Relaxed structures from a DFT study of the 180° domain wall on (11-20) in wurtzite Al0.917Mg0.042Zr0.042N

They can include metastable forms and reference structures, such as a clean host or a free molecule. Learned potentials proposed many of the starting structures, and made any amorphous part.

The alloy with the wall at one place (Al110Mg5N120Zr5), relaxed in r2SCAN+rVV10:
240
Lattice="9.9964 0 0 0 10.8622 0 0.0262 2.7505 23.5955" pbc="T T T"
N 0.374 10.145 0.724
N 2.831 3.002 0.807
Al 4.734 2.984 0.837
N 7.822 2.953 0.839
Al 9.752 3.003 0.82
N 0.322 4.782 0.774
Al 2.245 4.764 0.821
N 2.879 8.424 0.797
Al 9.792 8.44 0.769
Al 4.766 8.452 0.849
Al 2.257 10.208 0.81
N 5.319 10.213 0.832
Al 7.214 4.692 0.879
N 5.312 4.758 0.868
Al 7.236 10.264 0.89
N 7.844 8.485 0.968
N 0.41 7.42 2.204
Mg 9.755 0.34 2.339
Al 9.742 5.649 2.318
Al 2.303 7.481 2.313
N 2.831 0.286 2.356
Al 4.738 0.281 2.371
N 7.713 0.289 2.415
Al 2.233 2.108 2.361
N 5.315 2.079 2.369
Al 7.221 2.071 2.389
N 0.385 2.242 2.369
N 2.838 5.685 2.364
Al 4.728 5.685 2.369
N 7.834 5.711 2.359
N 5.303 7.497 2.365
Al 7.185 7.493 2.425
N 2.837 3.001 3.94
Al 4.735 2.989 3.915
N 7.837 3.008 3.928
Al 9.75 3.016 3.929
N 0.329 4.845 3.941
Al 2.235 4.796 3.938
N 5.34 4.78 3.893
Al 7.242 4.795 3.938
N 2.757 8.402 3.93
Al 4.713 8.403 3.946
Zr 9.823 8.42 3.936
N 5.268 10.216 3.949
N 7.743 8.43 3.968
Al 2.305 10.279 3.96
Al 7.177 10.268 3.956
N 0.43 10.315 4.06
N 5.341 2.093 5.449
Al 4.742 5.686 5.422
N 5.324 7.441 5.412
N 0.342 2.131 5.513
Al 2.244 2.1 5.502
Al 7.245 2.09 5.478
N 2.831 5.686 5.51
N 7.845 5.716 5.487
Al 9.733 5.668 5.536
Al 7.185 7.503 5.541
N 2.847 11.167 5.529
Al 4.746 11.165 5.517
N 7.844 11.154 5.49
N 0.365 7.441 5.647
Al 2.283 7.501 5.57
Al 9.743 11.2 5.552
N 5.396 4.725 6.914
Al 4.747 2.947 7.01
N 7.844 2.977 7.03
Al 7.297 4.772 7.025
N 2.84 3.007 7.07
Al 9.738 2.98 7.088
N 0.3 4.79 7.102
Al 2.198 4.787 7.061
N 2.707 8.444 7.1
Mg 4.75 8.509 7.054
N 7.828 8.452 7.056
Al 9.745 8.455 7.141
N 0.314 10.268 7.1
Al 2.23 10.252 7.088
Al 7.244 10.285 7.077
N 5.388 10.407 7.065
N 0.358 2.094 8.64
Al 2.248 2.093 8.639
N 5.329 2.145 8.612
Al 7.252 2.116 8.618
N 2.736 5.723 8.644
Zr 4.822 5.707 8.634
N 7.758 5.725 8.617
Al 7.293 7.577 8.646
N 2.846 11.161 8.645
Al 4.762 11.178 8.624
N 7.841 11.168 8.647
Al 9.709 5.718 8.662
N 0.281 7.523 8.688
Al 2.181 7.568 8.654
N 5.418 7.601 8.743
Al 9.739 11.161 8.669
N 7.899 3.079 10.061
N 2.806 3.017 10.212
Al 4.714 2.961 10.185
Al 9.749 3.013 10.189
N 0.315 4.832 10.225
Al 2.196 4.813 10.242
Al 7.303 4.803 10.244
N 2.831 8.434 10.213
N 7.851 8.437 10.193
Al 4.74 8.485 10.232
Al 9.737 8.451 10.248
N 0.356 10.246 10.205
Al 2.245 10.25 10.199
Al 7.256 10.24 10.207
N 5.335 10.256 10.183
N 5.373 4.741 10.369
N 5.263 1.999 11.648
Mg 7.336 2.067 11.691
N 7.894 11.039 11.748
Al 4.719 11.1 11.739
N 0.303 2.111 11.794
Al 2.227 2.09 11.796
N 2.828 5.726 11.786
Al 9.748 5.748 11.798
Al 4.726 5.799 11.818
N 7.856 5.75 11.783
N 0.354 7.535 11.787
Al 2.238 7.546 11.796
N 5.334 7.567 11.769
Al 7.251 7.565 11.771
N 2.817 11.147 11.773
Al 9.739 11.13 11.78
N 7.844 8.483 13.241
Al 9.667 3.037 13.332
N 0.309 4.798 13.334
Al 2.237 4.792 13.339
N 5.353 4.993 13.347
N 2.852 8.456 13.322
Al 4.771 8.464 13.33
Al 9.726 8.458 13.332
N 0.337 10.239 13.324
Al 2.238 10.218 13.312
Al 7.283 10.218 13.275
N 5.335 10.251 13.294
N 2.841 3.003 13.36
Zr 5.006 3.005 13.357
N 7.687 3.067 13.441
Al 7.317 4.894 13.373
N 9.972 7.55 14.945
Al 2.901 2.065 15.02
Al 7.909 2.083 15.028
N 9.826 2.098 14.976
N 7.336 5.65 15.043
N 2.36 5.718 14.971
Al 0.421 5.771 14.981
Al 5.473 5.797 15.037
Al 2.907 7.513 14.97
N 4.854 7.534 14.962
Mg 7.88 7.551 15.018
Al 5.443 11.091 14.95
Al 0.414 11.179 14.95
N 2.331 11.171 14.959
N 7.351 11.153 14.977
N 4.842 1.989 15.169
N 4.758 10.143 16.396
Al 0.435 3.033 16.5
N 2.33 3.026 16.522
Al 2.937 4.832 16.516
N 4.835 4.818 16.523
Al 7.949 4.827 16.544
N 9.849 4.821 16.529
Al 0.449 8.425 16.494
N 2.336 8.432 16.528
Al 5.435 8.379 16.522
Al 2.875 10.213 16.468
Al 7.99 10.237 16.498
N 9.883 10.257 16.516
N 7.349 3.006 16.584
Al 5.462 3.069 16.584
N 7.291 8.544 16.681
N 4.798 7.472 18.005
N 9.896 2.125 18.091
Al 2.888 2.165 18.103
Al 8.001 2.15 18.116
Al 0.443 5.732 18.086
N 2.341 5.712 18.095
Al 5.433 5.742 18.095
N 7.349 5.745 18.11
Al 2.941 7.523 18.079
N 9.864 7.534 18.078
Al 7.947 7.566 18.12
Al 0.473 11.173 18.067
N 2.412 11.174 18.074
Zr 5.385 11.16 18.065
N 7.47 11.196 18.08
N 4.795 2.269 18.152
Al 7.948 4.849 19.649
Al 0.438 8.422 19.644
Al 8.028 10.239 19.612
Al 0.454 3.041 19.655
N 2.347 3.032 19.678
Al 5.449 3.094 19.71
N 7.356 3.052 19.653
Al 2.943 4.844 19.662
N 9.851 4.833 19.66
N 4.849 4.86 19.687
N 2.349 8.427 19.666
Mg 5.442 8.377 19.696
N 7.506 8.463 19.721
Al 2.876 10.237 19.679
N 9.929 10.275 19.65
N 4.747 10.305 19.761
N 7.305 11.268 21.053
Al 0.458 5.712 21.236
N 2.343 5.721 21.234
N 7.359 5.695 21.232
Al 2.943 7.516 21.237
Al 7.989 7.468 21.21
N 9.886 7.516 21.236
Al 0.473 11.192 21.214
Al 5.399 11.225 21.209
Al 2.95 12.999 21.235
N 4.848 13.007 21.246
Al 7.962 13.038 21.199
N 9.855 12.978 21.205
Al 5.45 5.722 21.268
N 2.369 11.183 21.257
N 4.789 7.44 21.357
Al 0.472 8.458 22.744
N 9.833 10.234 22.724
Al 0.466 3.029 22.754
N 2.389 3.044 22.764
Al 5.444 3.034 22.793
N 7.372 2.999 22.784
Al 2.959 4.812 22.765
N 4.883 4.792 22.8
Al 7.946 4.787 22.78
N 9.861 4.799 22.772
N 7.329 8.257 22.789
Al 5.379 8.357 22.799
N 2.392 8.487 22.78
Al 2.996 10.242 22.763
N 5.033 10.244 22.8
Zr 7.722 10.231 22.774
